Relaxed point defects in ZnZrN2 (Pna21)

Each is one defect in a periodic cell, named by the atoms that it adds and removes. Nearby atoms may have rearranged, and its site needn't be the most stable one. Unless it was free, the lattice is the bulk crystal's, which may come from another functional.

Zn in place of one N atom (N31Zn17Zr16, charge -2, atomic moments summing to 0.6 μB), loosely relaxed in r2SCAN:
64
Lattice="0 0 10.494 -6.0404 -6.8402 5.247 6.0404 -6.8402 5.247" pbc="T T T"
N 0.504 -2.575 2.082
Zn -0.515 -0.886 2.627
N 2.496 -5.99 4.634
N -0.478 -4.237 4.691
N -0.488 -0.876 4.671
N -3.562 -5.945 4.755
Zn 0.533 -5.935 5.248
Zn 3.569 -4.268 5.193
Zn -2.51 -4.234 5.227
Zr 0.592 -2.54 5.216
N -2.606 -7.651 7.31
N 3.552 -7.669 7.279
N 0.499 -6.013 7.277
N -2.38 -4.306 7.253
N 3.385 -4.31 7.25
N 0.541 -2.569 7.293
Zn 2.513 -9.385 7.703
Zn -0.55 -7.692 7.718
Zr -3.623 -5.875 7.799
Zn -3.524 -9.407 7.869
Zr 2.456 -6.023 7.872
Zr -0.46 -4.306 7.865
Zn -0.428 -0.854 7.867
N -0.58 -11.207 9.615
N 2.587 -9.442 9.76
N -0.501 -7.679 9.752
N -3.448 -9.38 9.912
N -3.506 -5.985 9.884
N -0.376 -0.859 9.906
Zr 0.506 -9.492 10.015
N 2.491 -6.078 9.981
N -0.462 -4.283 9.962
Zn 0.446 -12.749 10.488
Zr 3.558 -7.795 10.504
Zr -2.424 -7.687 10.48
Zn 0.463 -6.076 10.496
Zn -2.48 -4.303 10.492
Zn 3.431 -4.318 10.462
Zr 0.589 -2.568 10.492
N 0.418 -12.907 12.531
N 0.375 -5.962 12.533
N -2.563 -4.269 12.515
N 3.339 -4.313 12.499
Zn 0.62 -9.292 12.559
N 3.621 -7.703 12.6
N -2.647 -7.605 12.585
Zn -3.494 -9.402 13.089
Zr 2.384 -6.05 13.054
Zr -3.635 -5.907 13.146
Zr -0.591 -4.262 13.101
Zr -0.689 -11.287 13.192
Zn 2.79 -9.494 13.247
Zn -0.718 -7.569 13.246
N -3.48 -9.428 15.14
N -0.55 -11.125 15.342
N 2.702 -9.372 15.294
N -0.53 -7.57 15.3
Zr 0.588 -9.336 15.484
Zn 0.529 -12.866 15.683
Zr -2.517 -7.681 15.737
Zr 3.664 -7.641 15.69
N 0.479 -12.868 17.71
N 0.496 -9.403 17.692
Zr -0.624 -11.153 17.989

Zr in place of one N atom (N31Zn16Zr17, charge +1), loosely relaxed in r2SCAN:
64
Lattice="0 0 10.494 -6.0404 -6.8402 5.247 6.0404 -6.8402 5.247" pbc="T T T"
N 0.512 -2.614 2.148
Zn -0.398 -0.812 2.599
N -0.373 -0.853 4.622
N -0.523 -4.253 4.671
N -3.601 -5.927 4.78
N 2.533 -5.987 4.875
Zn 3.647 -4.222 5.23
Zr 0.619 -2.558 5.163
Zn 0.491 -5.921 5.287
Zn -2.569 -4.212 5.297
N 0.485 -2.576 7.248
N 0.515 -9.436 7.349
N -2.521 -7.677 7.331
N 0.495 -5.951 7.328
N -2.487 -4.319 7.334
N 3.593 -4.151 7.294
N 3.605 -7.645 7.445
Zr 2.532 -5.872 7.738
Zn 2.674 -9.376 7.806
Zn -0.531 -7.589 7.812
Zn -0.549 -0.909 7.847
Zn -3.48 -9.396 7.895
Zr -3.588 -5.964 7.865
Zr -0.531 -4.259 7.877
N -0.678 -11.417 9.428
Zr 0.393 -9.74 9.539
N 2.527 -5.985 9.819
N -3.387 -9.364 9.94
N -0.418 -0.877 9.895
N 2.438 -9.345 9.99
N -0.307 -7.746 9.962
N -3.409 -6.042 9.958
N -0.479 -4.248 9.996
Zr 3.657 -7.662 10.303
Zn 0.551 -5.876 10.312
Zn 3.421 -4.248 10.352
Zn 0.416 -12.773 10.49
Zr 0.583 -2.549 10.548
Zr -2.332 -7.733 10.623
Zn -2.468 -4.336 10.58
Zr 1.144 -8.167 11.723
N 3.305 -4.286 12.405
N 3.326 -7.682 12.468
N 0.422 -12.706 12.552
N 0.506 -6.192 12.551
N -2.522 -4.288 12.62
N -2.701 -7.588 12.706
Zr -0.445 -10.891 13.053
Zn -3.588 -9.386 13.104
Zr -0.536 -4.382 13.099
Zr -3.718 -5.905 13.182
Zn -0.831 -7.822 13.341
Zr 2.487 -5.935 13.257
Zn 2.47 -9.704 13.421
N -3.513 -9.375 15.142
N -0.465 -11.01 15.341
N -0.522 -7.593 15.303
N 2.725 -9.397 15.393
Zn 0.619 -12.862 15.622
Zr 0.645 -9.258 15.672
Zr -2.531 -7.657 15.742
Zr 3.689 -7.672 15.833
N 0.417 -12.98 17.639
Zr -0.69 -11.286 17.72

Zr in place of one N atom (N31Zn16Zr17, charge +3, atomic moments summing to 1.2 μB), loosely relaxed in r2SCAN:
64
Lattice="0 0 10.494 -6.0404 -6.8402 5.247 6.0404 -6.8402 5.247" pbc="T T T"
N 0.502 -2.62 2.126
Zn -0.364 -0.82 2.598
N -0.369 -0.853 4.623
N -0.523 -4.261 4.655
N -3.592 -5.948 4.765
N 2.544 -6.013 4.944
Zn 3.646 -4.227 5.219
Zr 0.611 -2.57 5.172
Zn 0.484 -5.91 5.307
Zn -2.564 -4.229 5.274
N -2.537 -4.272 7.315
N 3.609 -4.14 7.281
N 0.504 -2.596 7.267
N 0.477 -9.475 7.358
N -2.546 -7.673 7.378
N 0.465 -5.95 7.351
N 3.598 -7.646 7.53
Zr 2.504 -5.849 7.713
Zn 2.718 -9.408 7.818
Zn -0.568 -7.578 7.773
Zn -3.499 -9.416 7.89
Zr -3.612 -5.938 7.853
Zr -0.563 -4.251 7.873
Zn -0.453 -0.92 7.882
N -0.662 -11.379 9.44
Zr 0.423 -9.686 9.459
N 2.518 -5.972 9.793
N -3.404 -9.386 9.933
N -3.441 -6.008 9.934
N -0.441 -0.872 9.904
N 2.419 -9.356 9.999
N -0.305 -7.774 10.002
N -0.499 -4.255 9.993
Zr 3.655 -7.653 10.199
Zn 0.55 -5.873 10.244
Zn 3.385 -4.246 10.373
Zn 0.421 -12.771 10.464
Zr -2.38 -7.711 10.535
Zr 0.578 -2.553 10.525
Zn -2.484 -4.329 10.571
Zr 1.141 -8.131 11.717
N 3.233 -7.7 12.422
N 3.294 -4.32 12.413
N 0.4 -12.687 12.539
N -2.608 -7.612 12.626
N 0.543 -6.229 12.574
N -2.519 -4.305 12.611
Zr -0.49 -10.935 13.121
Zn -3.556 -9.369 13.103
Zr -0.524 -4.388 13.082
Zr -3.677 -5.946 13.164
Zr 2.5 -5.951 13.313
Zn 2.669 -9.55 13.414
Zn -0.798 -7.758 13.417
N -3.507 -9.366 15.139
N -0.47 -11.017 15.322
N 2.691 -9.383 15.381
N -0.518 -7.596 15.361
Zn 0.616 -12.872 15.629
Zr 0.638 -9.263 15.703
Zr -2.536 -7.667 15.788
Zr 3.696 -7.686 15.907
N 0.44 -12.992 17.644
Zr -0.705 -11.327 17.742

Zr in place of one N atom (N31Zn16Zr17, charge +5), loosely relaxed in r2SCAN:
64
Lattice="0 0 10.494 -6.0404 -6.8402 5.247 6.0404 -6.8402 5.247" pbc="T T T"
N 0.505 -2.676 2.134
Zn -0.263 -0.85 2.572
N -0.273 -0.833 4.597
N -3.583 -5.97 4.729
N -0.537 -4.227 4.798
N 2.571 -6.094 5.223
Zr 0.692 -2.542 5.157
Zn 0.424 -5.953 5.326
Zn -2.651 -4.235 5.273
Zn 3.695 -4.218 5.332
N 0.574 -2.541 7.23
N -2.604 -7.695 7.306
N -2.708 -4.166 7.296
N 0.359 -5.932 7.421
N 3.617 -4.179 7.37
N 0.463 -9.507 7.465
N 3.617 -7.691 7.639
Zr 2.46 -5.876 7.597
Zn -0.66 -7.661 7.682
Zr -0.681 -4.113 7.656
Zr -3.615 -5.939 7.839
Zn 2.669 -9.471 7.877
Zn -3.483 -9.445 7.88
Zn -0.258 -0.905 7.962
N -0.659 -11.37 9.523
Zn 0.322 -5.834 9.508
Zr 0.418 -9.644 9.571
N 2.344 -6.126 9.812
N -0.596 -4.169 9.78
N -3.327 -9.426 9.931
N -0.357 -7.723 9.948
N -3.421 -6.013 9.929
N -0.455 -0.896 9.939
N 2.421 -9.347 9.974
Zr 3.75 -7.71 9.987
Zn 0.44 -12.804 10.465
Zn 3.258 -4.374 10.464
Zn -2.498 -4.292 10.493
Zr 0.566 -2.621 10.503
Zr -2.39 -7.703 10.555
Zr 1.258 -7.422 11.418
N 3.146 -7.573 12.338
N 0.397 -12.692 12.548
N 3.291 -4.386 12.477
N -2.482 -4.279 12.556
N -2.463 -7.639 12.672
N 0.639 -6.146 12.846
Zn -3.507 -9.37 13.13
Zr -3.588 -5.95 13.138
Zn 2.564 -9.327 13.236
Zr -0.524 -4.374 13.195
Zr -0.522 -11.021 13.279
Zn -0.587 -7.919 13.393
Zr 2.611 -5.938 13.557
N -3.513 -9.456 15.153
N 2.59 -9.37 15.242
N -0.483 -11.07 15.389
N -0.487 -7.677 15.374
Zn 0.661 -12.865 15.679
Zr -2.544 -7.719 15.72
Zr 0.631 -9.315 15.838
Zr 3.708 -7.82 16.011
N 0.509 -12.977 17.683
Zr -0.697 -11.36 17.851

Zr in place of one N atom (N31Zn16Zr17, charge +7), loosely relaxed in r2SCAN:
64
Lattice="0 0 10.494 -6.0404 -6.8402 5.247 6.0404 -6.8402 5.247" pbc="T T T"
Zn -0.176 -0.884 2.515
N -0.206 -0.867 4.554
N -3.577 -6.007 4.736
N -0.532 -4.249 4.777
Zr 0.693 -2.579 5.206
N 2.559 -6.087 5.283
Zn 0.388 -5.981 5.349
Zn -2.646 -4.25 5.253
N -2.748 -4.167 7.288
N 0.531 -2.556 7.286
N -2.577 -7.703 7.358
N 0.347 -5.979 7.434
N 3.621 -4.185 7.401
N 0.484 -9.49 7.502
N 3.614 -7.711 7.627
Zr 2.441 -5.875 7.559
Zn -0.64 -7.699 7.706
Zr -0.698 -4.157 7.65
Zn 2.636 -9.496 7.839
Zn -3.501 -9.455 7.874
Zr -3.632 -5.947 7.85
Zn -0.492 -0.895 7.88
Zn 0.28 -5.866 9.524
N -0.635 -11.355 9.58
Zr 0.46 -9.644 9.595
Zr 3.838 -7.726 9.797
N 2.376 -6.121 9.826
N -0.631 -4.201 9.767
N -3.339 -9.464 9.932
N -3.445 -6.017 9.918
N -0.492 -0.897 9.912
N 2.441 -9.299 10.059
N -0.294 -7.766 10.091
Zn 0.437 -12.844 10.443
Zr 0.548 -2.627 10.412
Zr -2.398 -7.717 10.485
Zn -2.519 -4.324 10.513
Zn 3.279 -4.35 10.476
Zn -2.319 -11.041 10.608
Zr 1.475 -7.324 11.332
N 3.236 -7.521 12.497
N 3.3 -4.385 12.486
N 0.52 -2.674 12.537
N 0.359 -12.698 12.552
N -2.495 -7.68 12.594
N -2.519 -4.315 12.578
N 0.64 -6.115 12.791
Zn -3.534 -9.368 13.142
Zr -3.633 -5.998 13.131
Zr -0.531 -4.319 13.152
Zr -0.53 -11.054 13.271
Zn 2.891 -9.284 13.298
Zn -0.771 -7.386 13.389
Zr 2.563 -5.86 13.638
N -3.502 -9.451 15.153
N 2.554 -9.4 15.238
N -0.474 -7.72 15.279
N -0.484 -11.07 15.375
Zn 0.645 -12.868 15.685
Zr -2.543 -7.749 15.76
Zr 0.618 -9.346 15.88
Zr 3.7 -7.839 15.993
N 0.465 -13.003 17.681
Zr -0.707 -11.375 17.906

Zr in place of one N atom (N31Zn16Zr17, charge -1), loosely relaxed in r2SCAN:
64
Lattice="0 0 10.494 -6.0404 -6.8402 5.247 6.0404 -6.8402 5.247" pbc="T T T"
N 0.523 -2.596 2.123
Zn -0.408 -0.81 2.595
N -0.346 -0.85 4.616
N -0.504 -4.244 4.682
N -3.601 -5.901 4.756
N 2.503 -6.01 4.862
Zn 3.629 -4.244 5.224
Zr 0.631 -2.556 5.169
Zn 0.482 -5.907 5.3
Zn -2.546 -4.191 5.276
N 0.51 -9.424 7.335
N -2.562 -7.678 7.341
N 0.516 -5.963 7.349
N -2.424 -4.366 7.305
N 3.572 -4.172 7.284
N 0.513 -2.567 7.252
N 3.61 -7.659 7.389
Zn 2.632 -9.366 7.808
Zn -0.542 -7.612 7.789
Zr 2.544 -5.903 7.755
Zn -0.55 -0.897 7.838
Zn -3.482 -9.427 7.884
Zr -3.586 -5.951 7.891
Zr -0.495 -4.264 7.876
N -0.697 -11.404 9.468
Zr 0.415 -9.68 9.616
N 2.536 -5.999 9.836
N -3.388 -9.373 9.929
N -0.354 -7.704 9.918
N -0.41 -0.869 9.889
N 2.491 -9.328 9.969
N -3.413 -6.039 9.985
N -0.482 -4.223 9.983
Zn 0.526 -5.874 10.348
Zr 3.686 -7.66 10.367
Zn 3.453 -4.26 10.37
Zn 0.418 -12.753 10.492
Zr 0.589 -2.541 10.535
Zr -2.321 -7.746 10.632
Zn -2.471 -4.326 10.577
Zr 1.156 -8.186 11.728
N 3.297 -4.333 12.418
N 3.406 -7.694 12.488
N 0.388 -6.127 12.465
N 0.442 -12.728 12.552
N -2.531 -4.271 12.611
N -2.68 -7.595 12.724
Zr -0.447 -10.885 13.011
Zn -3.566 -9.388 13.117
Zr -0.535 -4.359 13.083
Zr 2.392 -5.996 13.246
Zr -3.699 -5.9 13.161
Zn 2.477 -9.745 13.369
Zn -0.791 -7.879 13.39
N -3.5 -9.386 15.153
N -0.472 -11.02 15.324
N 2.71 -9.413 15.364
N -0.559 -7.556 15.388
Zn 0.601 -12.83 15.636
Zr 0.614 -9.271 15.614
Zr 3.674 -7.687 15.788
Zr -2.553 -7.636 15.753
N 0.424 -12.955 17.653
Zr -0.691 -11.26 17.817

Zr in place of one N atom (N31Zn16Zr17, charge -3), loosely relaxed in r2SCAN:
64
Lattice="0 0 10.494 -6.0404 -6.8402 5.247 6.0404 -6.8402 5.247" pbc="T T T"
N 0.52 -2.582 2.146
Zn -0.44 -0.808 2.589
N -0.366 -0.858 4.615
N -0.513 -4.234 4.704
N 2.489 -5.974 4.832
N -3.579 -5.878 4.78
Zn 3.651 -4.241 5.215
Zr 0.626 -2.549 5.176
Zn 0.485 -5.911 5.272
Zn -2.555 -4.159 5.291
N 0.56 -9.366 7.332
N -2.577 -7.671 7.318
N 3.622 -7.659 7.283
N 0.51 -5.951 7.337
N -2.413 -4.366 7.319
N 3.552 -4.2 7.288
N 0.512 -2.548 7.252
Zr 2.541 -5.939 7.726
Zn 2.666 -9.339 7.799
Zn -0.559 -7.601 7.753
Zn -3.478 -9.402 7.914
Zr -3.586 -5.948 7.898
Zr -0.491 -4.252 7.875
Zn -0.521 -0.867 7.869
N -0.684 -11.403 9.48
Zr 0.413 -9.664 9.509
N 2.512 -6.033 9.825
N -0.373 -7.699 9.896
N -0.388 -0.863 9.911
N -3.396 -9.36 9.966
N 2.51 -9.295 9.974
N -3.4 -6.062 9.997
N -0.486 -4.22 9.981
Zn 0.504 -5.884 10.334
Zn 3.442 -4.307 10.37
Zn 0.422 -12.724 10.496
Zr 3.7 -7.635 10.463
Zn -2.469 -4.344 10.597
Zr 0.582 -2.546 10.56
Zr -2.295 -7.762 10.679
Zr 1.145 -8.174 11.702
N 0.352 -6.145 12.444
N 3.279 -4.277 12.421
N 0.452 -12.75 12.56
N 3.434 -7.727 12.582
N -2.503 -4.26 12.629
N -2.678 -7.603 12.78
Zr -0.465 -10.912 13.046
Zn -3.567 -9.407 13.127
Zr -0.503 -4.371 13.103
Zr 2.385 -5.951 13.217
Zr -3.678 -5.882 13.183
Zn 2.458 -9.736 13.363
Zn -0.773 -7.944 13.408
N -3.523 -9.418 15.158
N -0.515 -11.105 15.265
N 2.712 -9.456 15.364
N -0.573 -7.554 15.424
Zr 0.6 -9.288 15.592
Zn 0.595 -12.854 15.663
Zr 3.655 -7.697 15.677
Zr -2.565 -7.649 15.722
N 0.464 -12.941 17.692
Zr -0.686 -11.232 17.725

Zr in place of one N atom (N31Zn16Zr17, charge +2, atomic moments summing to 0.5 μB), loosely relaxed in r2SCAN:
64
Lattice="0 0 10.494 -6.0404 -6.8402 5.247 6.0404 -6.8402 5.247" pbc="T T T"
N 0.509 -2.617 2.146
Zn -0.388 -0.815 2.601
N -0.385 -0.851 4.624
N -0.517 -4.262 4.657
N -3.601 -5.935 4.783
N 2.546 -5.991 4.921
Zn 3.652 -4.214 5.225
Zr 0.609 -2.561 5.162
Zn 0.487 -5.919 5.293
Zn -2.552 -4.226 5.285
N 0.484 -2.579 7.249
N 0.498 -9.461 7.349
N -2.534 -7.681 7.342
N 0.486 -5.951 7.34
N -2.489 -4.317 7.321
N 3.606 -4.136 7.287
N 3.607 -7.646 7.466
Zr 2.53 -5.861 7.709
Zn 2.732 -9.394 7.802
Zn -0.563 -7.569 7.775
Zn -3.489 -9.4 7.899
Zr -3.597 -5.956 7.852
Zr -0.539 -4.255 7.884
Zn -0.506 -0.915 7.869
N -0.648 -11.356 9.443
Zr 0.442 -9.665 9.459
N 2.529 -5.975 9.793
N -3.395 -9.366 9.944
N -3.424 -6.031 9.944
N -0.419 -0.867 9.899
N 2.442 -9.357 9.997
N -0.306 -7.764 9.99
N -0.48 -4.255 10.007
Zr 3.646 -7.648 10.286
Zn 0.563 -5.881 10.263
Zn 3.397 -4.246 10.363
Zn 0.415 -12.76 10.478
Zr 0.581 -2.548 10.545
Zr -2.362 -7.717 10.601
Zn -2.472 -4.34 10.572
Zr 1.133 -8.15 11.753
N 3.303 -4.295 12.41
N 0.41 -12.698 12.544
N 3.266 -7.681 12.46
N 0.541 -6.217 12.572
N -2.514 -4.306 12.613
N -2.7 -7.59 12.685
Zr -0.46 -10.918 13.108
Zn -3.588 -9.383 13.102
Zr -0.523 -4.394 13.086
Zr -3.718 -5.912 13.185
Zr 2.498 -5.933 13.296
Zn 2.496 -9.694 13.412
Zn -0.846 -7.827 13.359
N -3.515 -9.374 15.14
N -0.466 -11.014 15.318
N -0.517 -7.602 15.319
N 2.717 -9.397 15.39
Zn 0.619 -12.877 15.629
Zr 0.651 -9.263 15.674
Zr -2.534 -7.663 15.752
Zr 3.697 -7.681 15.854
N 0.409 -12.982 17.643
Zr -0.7 -11.299 17.733

Zr in place of one N atom (N31Zn16Zr17, charge +4, atomic moments summing to 0.7 μB), loosely relaxed in r2SCAN:
64
Lattice="0 0 10.494 -6.0404 -6.8402 5.247 6.0404 -6.8402 5.247" pbc="T T T"
N 0.524 -2.714 2.111
Zn -0.168 -0.868 2.405
N -0.289 -0.857 4.486
N -3.564 -5.947 4.712
N -0.565 -4.21 4.771
N 2.479 -5.89 5.224
Zr 0.642 -2.524 5.196
Zn -2.631 -4.217 5.327
Zn 0.314 -5.915 5.376
N -2.554 -7.678 7.319
N 3.586 -7.697 7.325
N 0.504 -2.525 7.278
N 0.481 -9.485 7.44
Zr 2.47 -5.844 7.388
N -2.694 -4.21 7.392
N 3.631 -4.137 7.365
N 0.371 -5.934 7.465
Zn -0.611 -7.666 7.717
Zr -0.675 -4.14 7.763
Zn -3.473 -9.399 7.874
Zr -3.602 -5.975 7.912
Zn -0.542 -0.896 7.905
Zr 3.751 -7.827 9.436
N -0.559 -11.262 9.637
Zr 0.617 -9.567 9.59
Zn 0.47 -5.898 9.643
N -3.373 -9.403 9.93
N 2.502 -6.211 9.865
N -0.556 -4.248 9.859
N -3.452 -6.096 9.997
N -0.391 -0.901 9.968
N -0.241 -7.758 10.07
N 2.523 -9.249 10.273
Zn 3.36 -4.415 10.438
Zn 0.475 -12.8 10.464
Zn -2.459 -4.426 10.506
Zr 0.581 -2.642 10.498
Zn -2.293 -10.95 10.578
Zr -2.323 -7.745 10.574
Zr 1.649 -7.505 11.523
N 0.438 -12.704 12.536
N 3.353 -4.298 12.457
N -2.551 -4.359 12.583
N -2.479 -7.69 12.67
N 0.517 -6.129 12.73
Zr -3.649 -6.026 13.116
Zr -0.492 -11.033 13.229
Zn -3.552 -9.38 13.156
N 3.157 -7.545 13.191
Zr -0.59 -4.38 13.159
Zn -0.579 -7.748 13.344
Zn 2.341 -9.507 13.395
Zr 2.356 -5.65 13.615
N -3.486 -9.468 15.173
N -0.514 -11.111 15.324
N -0.517 -7.638 15.346
N 2.549 -9.494 15.488
Zr 3.634 -7.714 15.523
Zn 0.564 -12.895 15.693
Zr -2.558 -7.705 15.721
Zr 0.509 -9.342 15.777
N 0.428 -13.008 17.695
Zn 2.616 -9.475 17.688
Zr -0.698 -11.348 17.996

Zr in place of one N atom (N31Zn16Zr17, charge +6, atomic moments summing to 0.5 μB), loosely relaxed in r2SCAN:
64
Lattice="0 0 10.494 -6.0404 -6.8402 5.247 6.0404 -6.8402 5.247" pbc="T T T"
N 0.51 -2.672 2.062
Zn -0.177 -0.861 2.52
N -0.22 -0.851 4.557
N -3.58 -5.994 4.734
N -0.523 -4.241 4.765
Zr 0.69 -2.56 5.199
N 2.56 -6.086 5.268
Zn 0.398 -5.966 5.347
Zn -2.635 -4.248 5.257
N -2.579 -7.701 7.344
N -2.706 -4.178 7.286
N 0.527 -2.535 7.275
N 0.36 -5.961 7.439
N 3.609 -4.166 7.389
N 0.478 -9.497 7.505
N 3.617 -7.709 7.619
Zr 2.45 -5.86 7.565
Zn -0.638 -7.687 7.704
Zr -0.679 -4.144 7.677
Zn 2.624 -9.501 7.846
Zr -3.619 -5.942 7.838
Zn -3.5 -9.45 7.874
Zn -0.516 -0.884 7.868
N -0.661 -11.365 9.548
Zn 0.314 -5.872 9.543
Zr 0.442 -9.657 9.622
Zr 3.812 -7.734 9.79
N 2.382 -6.152 9.832
N -0.607 -4.203 9.793
N -3.34 -9.445 9.93
N -3.439 -6.013 9.915
N -0.483 -0.892 9.911
N 2.444 -9.323 10.021
N -0.307 -7.754 10.051
Zn 0.434 -12.829 10.447
Zr 0.554 -2.614 10.432
Zr -2.396 -7.706 10.506
Zn 3.274 -4.366 10.465
Zn -2.508 -4.324 10.515
Zn -2.329 -11.034 10.608
Zr 1.431 -7.408 11.395
N 0.382 -12.681 12.542
N 3.237 -7.542 12.507
N 3.293 -4.378 12.473
N -2.494 -7.661 12.614
N -2.509 -4.312 12.576
N 0.641 -6.142 12.803
Zn -3.539 -9.357 13.136
Zr -3.631 -5.989 13.133
Zr -0.527 -4.345 13.15
Zr -0.525 -11.018 13.259
Zn 2.767 -9.324 13.288
Zn -0.708 -7.555 13.386
Zr 2.577 -5.869 13.614
N -3.502 -9.453 15.152
N 2.567 -9.403 15.258
N -0.483 -7.696 15.326
N -0.479 -11.052 15.372
Zn 0.644 -12.858 15.68
Zr -2.549 -7.736 15.753
Zr 0.621 -9.327 15.876
Zr 3.705 -7.833 15.987
N 0.468 -12.993 17.678
Zr -0.708 -11.367 17.886

Zr in place of one N atom (N31Zn16Zr17, charge -2, atomic moments summing to 0.6 μB), loosely relaxed in r2SCAN:
64
Lattice="0 0 10.494 -6.0404 -6.8402 5.247 6.0404 -6.8402 5.247" pbc="T T T"
N 0.523 -2.59 2.132
Zn -0.411 -0.808 2.594
N -0.351 -0.854 4.616
N -0.506 -4.242 4.692
N 2.496 -6.004 4.85
N -3.589 -5.895 4.774
Zn 3.643 -4.246 5.22
Zr 0.627 -2.554 5.178
Zn 0.483 -5.914 5.286
Zn -2.549 -4.178 5.286
N 0.547 -9.382 7.337
N -2.568 -7.673 7.335
N 0.511 -5.952 7.341
N -2.421 -4.36 7.313
N 3.56 -4.183 7.287
N 0.509 -2.556 7.257
N 3.62 -7.654 7.363
Zr 2.538 -5.914 7.746
Zn 2.654 -9.355 7.812
Zn -0.547 -7.602 7.777
Zn -0.542 -0.873 7.849
Zn -3.478 -9.415 7.903
Zr -3.585 -5.947 7.893
Zr -0.496 -4.256 7.88
N -0.696 -11.41 9.476
Zr 0.408 -9.68 9.542
N 2.517 -6.014 9.832
N -0.369 -7.703 9.909
N -0.407 -0.873 9.897
N -3.396 -9.371 9.95
N 2.498 -9.322 9.968
N -3.406 -6.049 9.988
N -0.483 -4.223 9.987
Zn 0.507 -5.883 10.345
Zr 3.687 -7.654 10.388
Zn 3.441 -4.284 10.369
Zn 0.416 -12.74 10.488
Zr 0.587 -2.543 10.546
Zn -2.471 -4.335 10.589
Zr -2.313 -7.755 10.654
Zr 1.148 -8.189 11.702
N 3.279 -4.304 12.419
N 3.415 -7.704 12.504
N 0.38 -6.138 12.458
N 0.448 -12.736 12.552
N -2.512 -4.266 12.621
N -2.677 -7.597 12.748
Zr -0.456 -10.898 13.029
Zn -3.567 -9.393 13.12
Zr -0.516 -4.366 13.091
Zr 2.4 -5.981 13.234
Zr -3.686 -5.89 13.178
Zn 2.464 -9.737 13.371
Zn -0.776 -7.9 13.395
N -3.509 -9.398 15.153
N -0.497 -11.065 15.288
N 2.719 -9.429 15.365
N -0.568 -7.56 15.402
Zn 0.599 -12.841 15.648
Zr 0.61 -9.28 15.611
Zr -2.558 -7.644 15.745
Zr 3.668 -7.691 15.762
N 0.452 -12.943 17.673
Zr -0.689 -11.24 17.749

Zr in place of one Zn atom (N32Zn15Zr17, charge +1, atomic moments summing to 0.5 μB), loosely relaxed in r2SCAN:
64
Lattice="0 0 10.494 -6.0404 -6.8402 5.247 6.0404 -6.8402 5.247" pbc="T T T"
N 0.521 -2.566 2.059
Zn -0.508 -0.871 2.603
N -0.43 -0.827 4.649
N 2.499 -6.023 4.668
N -0.496 -4.233 4.683
Zn 0.47 -5.984 5.218
Zn 3.487 -4.305 5.225
Zn -2.481 -4.23 5.227
Zr 0.598 -2.543 5.2
N 0.511 -9.376 7.284
N 3.524 -7.671 7.313
N -2.495 -7.643 7.331
N 0.458 -5.961 7.265
N -2.595 -4.316 7.276
N 3.492 -4.27 7.264
N 0.519 -2.566 7.293
Zn -3.513 -9.389 7.837
Zn 2.514 -9.397 7.845
Zn -0.481 -7.659 7.84
Zr 2.443 -5.963 7.832
Zr -0.576 -4.274 7.822
Zn -0.547 -0.897 7.774
Zr -3.589 -5.992 7.906
N -0.492 -11.113 9.879
N -3.451 -9.438 9.881
N 2.555 -9.41 9.889
N -0.42 -7.68 9.888
N 2.51 -6.013 9.922
N -0.483 -4.244 9.905
N -0.557 -0.904 9.858
N -3.53 -6.023 10.019
Zr 0.564 -12.93 10.357
Zr -2.412 -7.751 10.434
Zr 3.597 -7.71 10.424
Zn -2.483 -4.259 10.437
Zr 0.574 -9.371 10.452
Zn 0.499 -5.964 10.469
Zn 3.519 -4.317 10.473
Zr 0.647 -2.541 10.461
N 0.438 -12.788 12.454
N 0.475 -9.421 12.549
N -2.496 -7.705 12.511
N 3.504 -7.708 12.515
N 0.446 -5.98 12.518
N 3.448 -4.276 12.521
N -2.532 -4.212 12.476
Zr -3.526 -5.946 12.91
Zr -0.594 -11.094 13.133
Zn -3.51 -9.402 13.086
Zn 2.5 -9.424 13.074
Zn -0.505 -7.679 13.102
Zr 2.438 -5.992 13.064
Zr -0.556 -4.266 13.078
N -3.458 -5.919 15.024
N -3.414 -9.467 15.127
N 2.532 -9.446 15.114
N -0.496 -7.677 15.143
N -0.493 -11.116 15.235
Zr 0.55 -9.363 15.692
Zr 3.51 -7.753 15.713
Zr -2.52 -7.697 15.702
Zn 0.487 -12.832 15.784
N 0.444 -12.823 17.912
Zr -0.594 -11.067 18.252
